Relaxed structures from a DFT study of the gas-phase oxidative addition Pt(PF3)3 + H2 → PtH2(PF3)3

They can include metastable forms and fragments. Learned potentials proposed many of the starting structures.

A free molecule (9 F, 3 P and 1 Pt atoms, singlet), relaxed in ωB97X-D3(BJ):
13
pbc="F F F"
Pt -0.002 0.003 0.005
F -3.053 0.634 -1.019
P -2.197 0.215 0.218
F -2.99 -1.056 0.653
F -2.819 1.228 1.234
F 2.819 1.187 1.244
P 1.355 0.757 1.586
F 1.665 -0.215 2.765
F 0.97 2.027 2.41
F 2.206 -0.442 -2.39
P 0.842 -0.939 -1.814
F 1.152 -2.466 -1.731
F 0.052 -0.934 -3.162

A free molecule (9 F, 2 H, 3 P and 1 Pt atoms, singlet), relaxed in ωB97X-D3(BJ):
15
pbc="F F F"
Pt -0.022 -0.026 0.052
F -2.088 2.381 -0.715
P -2.008 0.858 -0.401
F -3.14 0.773 0.661
F -2.801 0.334 -1.635
F 1.996 -2.353 -1.041
P 0.504 -2.04 -0.721
F -0.114 -2.506 -2.072
F 0.178 -3.296 0.136
F 1.453 2.725 1.015
P 1.495 1.173 1.142
F 3 0.964 0.798
F 1.587 1.063 2.69
H -0.579 -0.66 1.441
H 0.539 0.611 -1.349

An intermediate (9 F, 2 H, 3 P and 1 Pt atoms, singlet), relaxed in ωB97X-D3(BJ):
15
pbc="F F F"
Pt 0.232 -0.29 -0.141
F 3.065 0.857 1.124
P 1.521 1.086 1.02
F 1.225 1.287 2.541
F 1.544 2.593 0.611
F -1.393 -0.926 2.621
P -1.28 -1.327 1.115
F -2.79 -1.168 0.746
F -1.257 -2.881 1.298
F -0.235 0.337 -3.356
P -0.633 0.744 -1.899
F -0.412 2.285 -2.027
F -2.184 0.74 -2.084
H 1.567 -1.607 -0.475
H 1.032 -1.73 -1.094
